Relaxed structures: Cmcm Nb2B3(111) on Fm-3m TaN(100)

2 cells of Nb2B3(111) on 9 of TaN(100), with [10-1] along [001]; the film is strained by +0.7% and −3.5% in the plane and +0.3% along its normal. The learned potential PET-MAD placed the film on the substrate, for up to three pairs of terminations. DFT then relaxed up to 6 Å on each side of the interface, with the rest of the substrate held and the rest of the film rigid, and the same atoms of each slab alone.

The interface (72 B, 54 N, 48 Nb and 54 Ta atoms), relaxed in r2SCAN+rVV10:
228
Lattice="3.1032 3.1032 0 -15.5158 12.4126 0 0 0 40.32" pbc="T T F"
N -3.381 3.003 7.107
N -0.277 3.003 7.107
N 2.826 3.003 7.107
N -6.484 6.106 7.107
N -3.381 6.106 7.107
N -9.587 9.209 7.107
N -6.484 9.209 7.107
N -12.69 12.312 7.107
N -9.587 12.312 7.107
Ta 1.272 1.448 7.468
Ta -4.934 4.551 7.468
Ta -1.831 4.551 7.468
Ta 1.272 4.551 7.468
Ta -8.037 7.654 7.468
Ta -4.934 7.654 7.468
Ta -11.14 10.757 7.468
Ta -8.037 10.757 7.468
Ta -11.14 13.86 7.468
Ta -3.341 3.025 9.393
Ta -0.238 3.025 9.393
Ta 2.865 3.025 9.393
Ta -6.444 6.128 9.393
Ta -3.341 6.128 9.393
Ta -9.547 9.231 9.393
Ta -6.444 9.231 9.393
Ta -12.65 12.334 9.393
Ta -9.547 12.334 9.393
N -1.789 1.476 9.644
N 1.314 1.476 9.644
N -4.892 4.58 9.644
N -1.789 4.58 9.644
N -7.995 7.683 9.644
N -4.892 7.683 9.644
N -11.098 10.786 9.644
N -7.995 10.786 9.644
N -11.098 13.889 9.644
N -3.404 3.011 11.648
N -0.301 3.011 11.648
N 2.802 3.011 11.648
N -6.507 6.114 11.648
N -3.404 6.114 11.648
N -9.61 9.217 11.648
N -6.507 9.217 11.648
N -12.713 12.32 11.648
N -9.61 12.32 11.648
Ta 1.259 1.462 11.859
Ta -4.947 4.565 11.859
Ta -1.844 4.565 11.859
Ta 1.259 4.565 11.859
Ta -8.05 7.668 11.859
Ta -4.947 7.668 11.859
Ta -11.154 10.771 11.859
Ta -8.05 10.771 11.859
Ta -11.154 13.874 11.859
Ta -12.685 12.534 13.85
Ta -3.369 2.959 13.886
Ta -0.239 3.091 13.901
Ta 2.961 3.183 13.87
Ta -6.632 6.038 13.913
Ta -3.25 6 13.879
N -8.064 7.824 13.929
Ta -6.303 9.152 13.868
Ta -9.786 9.258 13.895
N -8.034 10.591 13.935
Ta -9.399 12.433 13.881
N -4.947 4.585 14.036
N -4.933 7.407 14.025
N -11.079 11.043 14.015
N 1.37 1.675 14.137
N -11.01 13.984 14.096
N -1.767 1.517 14.197
N -1.804 4.492 14.21
Ta -8.185 7.643 16.032
N -6.57 9.102 16.038
N -9.504 12.403 16.046
N -12.528 12.504 16.001
N -0.207 3.033 16.086
N 2.933 3.142 16.134
N -3.411 5.993 16.131
N -6.463 6.249 16.07
N -9.59 9.341 16.096
Ta -7.998 10.871 16.056
N -3.413 2.967 16.166
Ta -5.105 4.542 16.204
Ta -4.843 7.691 16.169
Ta -11.16 10.875 16.227
Ta 1.449 1.519 16.346
Ta -1.833 4.402 16.522
Ta -10.914 13.984 16.512
Ta -1.799 1.542 16.704
N -8.136 7.934 18.054
N -8.131 10.819 18.147
Ta -6.489 9.383 18.236
N -10.894 10.692 18.196
N 1.365 2.104 18.323
N -5.1 4.6 18.32
Ta -6.785 6.131 18.266
N -5.148 7.546 18.3
Ta -15.222 12.472 18.345
N -2.23 4.7 18.501
N -10.79 13.319 18.454
N 0.541 4.84 18.79
Ta -9.702 9.115 18.756
Ta -0.644 2.904 18.936
Ta -3.576 6.309 19.045
Ta -3.777 3.309 19.28
Ta -12.501 11.553 19.293
Ta -9.549 11.791 19.484
B -7.931 6.913 20.29
B -0.265 0.867 20.352
Nb -13.632 14.201 20.367
B -6.665 5.698 20.543
Nb -5.75 7.866 20.453
B -14.536 12.034 20.507
B -9.162 9.794 20.908
B -1.456 3.593 21.048
Nb 0.752 4.502 21.145
B -7.912 8.491 21.07
B -0.201 2.356 21.235
Nb -6.969 10.651 21.166
B -5.307 5.85 21.592
B -13.131 12.159 21.57
Nb -11.076 13.178 21.713
Nb -3.238 6.874 21.753
Nb -11.321 10.312 21.754
Nb -3.549 4.094 21.933
B -1.455 5.119 21.877
B -9.214 11.319 21.882
B 1.095 2.521 22.487
B -6.662 8.671 22.476
Nb 0.165 0.34 22.616
Nb -7.566 6.48 22.613
B -5.375 7.39 22.708
B -13.155 13.642 22.698
B -0.154 5.257 23.248
B -7.922 11.479 23.201
Nb -8.833 9.273 23.323
Nb -1.065 3.063 23.386
B 1.11 3.981 23.499
B -6.639 10.174 23.455
B -4.062 7.57 23.905
B -11.821 13.789 23.886
Nb -5.09 5.492 24.008
Nb -12.851 11.711 23.965
Nb -10.016 11.954 24.13
Nb -2.231 5.726 24.205
B -11.042 9.873 24.219
B -3.273 3.655 24.268
B -0.713 1.074 24.73
B -8.483 7.273 24.713
Nb 1.475 1.984 24.842
Nb -6.294 8.184 24.832
B -7.201 5.982 24.938
B -14.952 12.191 24.938
B -1.963 3.813 25.531
B -9.729 10.025 25.494
Nb 0.225 4.717 25.631
Nb -7.543 10.935 25.611
B -8.46 8.742 25.722
B -0.697 2.532 25.752
B -5.882 6.133 26.156
Nb -3.804 7.162 26.242
B -13.64 12.339 26.156
Nb -11.562 13.368 26.242
Nb -4.063 4.295 26.457
B -1.985 5.325 26.54
Nb -11.821 10.502 26.457
B -9.743 11.531 26.54
B 0.579 2.724 26.964
B -7.179 8.93 26.964
Nb -0.344 0.528 27.069
Nb -8.102 6.734 27.069
B -5.91 7.638 27.175
B -13.668 13.845 27.175
B -0.677 5.471 27.782
B -8.435 11.678 27.782
Nb -1.588 3.276 27.889
Nb -9.345 9.482 27.889
B 0.59 4.181 27.994
B -7.167 10.387 27.994
B -4.611 7.798 28.413
B -12.369 14.004 28.413
Nb -5.632 5.712 28.498
Nb -13.39 11.919 28.498
Nb -2.788 5.952 28.706
Nb -10.546 12.158 28.706
B -3.808 3.864 28.796
B -11.566 10.07 28.796
B -1.246 1.27 29.237
B -9.004 7.476 29.237
Nb 0.934 2.189 29.344
Nb -6.824 8.395 29.344
B -7.737 6.195 29.451
B -15.495 12.401 29.451
B -2.5 4.025 30.045
B -10.258 10.232 30.045
Nb -0.309 4.928 30.127
Nb -8.067 11.134 30.127
B -1.218 2.747 30.249
B -8.976 8.954 30.249
B -6.418 6.362 30.692
Nb -4.326 7.354 30.742
B -14.176 12.568 30.692
Nb -12.083 13.56 30.742
Nb -4.613 4.526 30.943
Nb -12.371 10.732 30.943
B -2.52 5.545 31.063
B -10.277 11.752 31.063
Nb -0.891 0.746 31.545
Nb -8.649 6.952 31.545
B 0.032 2.929 31.653
B -7.726 9.136 31.653
B 1.288 1.656 31.848
B -6.47 7.862 31.848
Nb -2.148 3.499 32.288
Nb -9.906 9.706 32.288
B 0.072 4.448 32.448
B -7.685 10.655 32.448
B -1.19 5.65 32.496
B -8.948 11.857 32.496
B -5.056 7.976 32.886
B -12.814 14.183 32.886
Nb -6.126 5.914 32.987
Nb -13.884 12.12 32.987
B -4.34 4.149 33.242
Nb -3.305 6.194 33.194
B -12.098 10.356 33.242
Nb -11.063 12.4 33.194

The strained slab of Cmcm Nb2B3(111) alone (72 B and 48 Nb atoms), relaxed in r2SCAN+rVV10:
120
Lattice="3.1032 3.1032 0 -15.5158 12.4126 0 0 0 26.88" pbc="T T F"
B -0.184 0.794 6.936
B -7.942 7 6.936
B -6.758 5.807 7.138
B -14.516 12.013 7.138
Nb -5.797 7.973 7.151
Nb -13.555 14.18 7.151
B -0.227 2.378 7.563
B -7.984 8.584 7.563
B -1.446 3.565 7.739
B -9.204 9.771 7.739
Nb 0.771 4.471 7.892
Nb -6.987 10.678 7.892
B -5.288 5.846 8.038
B -13.046 12.052 8.038
Nb -3.306 6.951 8.407
Nb -11.063 13.157 8.407
B -1.466 5.124 8.478
B -9.223 11.33 8.478
Nb -3.551 4.096 8.615
Nb -11.309 10.302 8.615
B 1.09 2.497 9.146
B -6.668 8.703 9.146
Nb 0.176 0.329 9.294
Nb -7.582 6.535 9.294
B -5.392 7.429 9.351
B -13.149 13.635 9.351
B -0.171 5.274 9.921
B -7.929 11.48 9.921
Nb -1.067 3.083 10.078
B 1.113 3.991 10.145
Nb -8.825 9.29 10.078
B -6.645 10.198 10.145
Nb -5.085 5.503 10.643
B -4.067 7.595 10.552
Nb -12.843 11.709 10.643
B -11.825 13.801 10.552
B -3.276 3.662 10.937
Nb -2.255 5.752 10.852
B -11.034 9.868 10.937
Nb -10.013 11.958 10.852
B -0.713 1.08 11.402
B -8.471 7.286 11.402
Nb 1.478 1.994 11.499
Nb -6.28 8.2 11.499
B -7.196 5.997 11.608
B -14.954 12.204 11.608
B -1.961 3.827 12.193
B -9.719 10.034 12.193
Nb 0.232 4.74 12.311
Nb -7.526 10.946 12.311
B -0.693 2.546 12.418
B -8.451 8.752 12.418
B -5.88 6.146 12.832
B -13.638 12.353 12.832
Nb -3.802 7.176 12.918
Nb -11.56 13.382 12.918
Nb -4.061 4.309 13.132
Nb -11.819 10.515 13.132
B -1.984 5.339 13.215
B -9.742 11.545 13.215
B 0.581 2.738 13.639
B -7.177 8.944 13.639
Nb -0.343 0.541 13.745
Nb -8.101 6.748 13.745
B -5.908 7.652 13.851
B -13.666 13.859 13.851
B -0.676 5.485 14.458
B -8.434 11.691 14.458
Nb -1.586 3.29 14.565
Nb -9.344 9.496 14.565
B 0.592 4.195 14.669
B -7.166 10.401 14.669
B -4.61 7.812 15.089
B -12.368 14.018 15.089
Nb -5.631 5.726 15.173
Nb -13.389 11.932 15.173
Nb -2.787 5.966 15.382
Nb -10.545 12.172 15.382
B -3.807 3.877 15.472
B -11.565 10.084 15.472
B -1.245 1.284 15.912
B -9.002 7.49 15.912
Nb 0.935 2.203 16.02
Nb -6.823 8.409 16.02
B -7.735 6.209 16.126
B -15.493 12.415 16.126
B -2.499 4.039 16.72
B -10.257 10.245 16.72
Nb -0.307 4.941 16.803
Nb -8.065 11.148 16.803
B -1.216 2.761 16.925
B -8.974 8.967 16.925
B -6.416 6.375 17.367
Nb -4.324 7.368 17.417
B -14.174 12.582 17.367
Nb -12.082 13.574 17.417
Nb -4.612 4.54 17.619
Nb -12.37 10.746 17.619
B -2.518 5.559 17.738
B -10.276 11.765 17.738
Nb -0.889 0.759 18.221
Nb -8.647 6.966 18.221
B 0.033 2.943 18.329
B -7.725 9.149 18.329
B 1.289 1.67 18.523
B -6.469 7.876 18.523
Nb -2.146 3.513 18.964
Nb -9.904 9.72 18.964
B 0.074 4.462 19.123
B -7.684 10.669 19.123
B -1.189 5.664 19.172
B -8.947 11.87 19.172
B -5.054 7.99 19.561
B -12.812 14.197 19.561
Nb -6.124 5.928 19.662
Nb -13.882 12.134 19.662
B -4.339 4.163 19.917
Nb -3.303 6.208 19.87
B -12.097 10.37 19.917
Nb -11.061 12.414 19.87
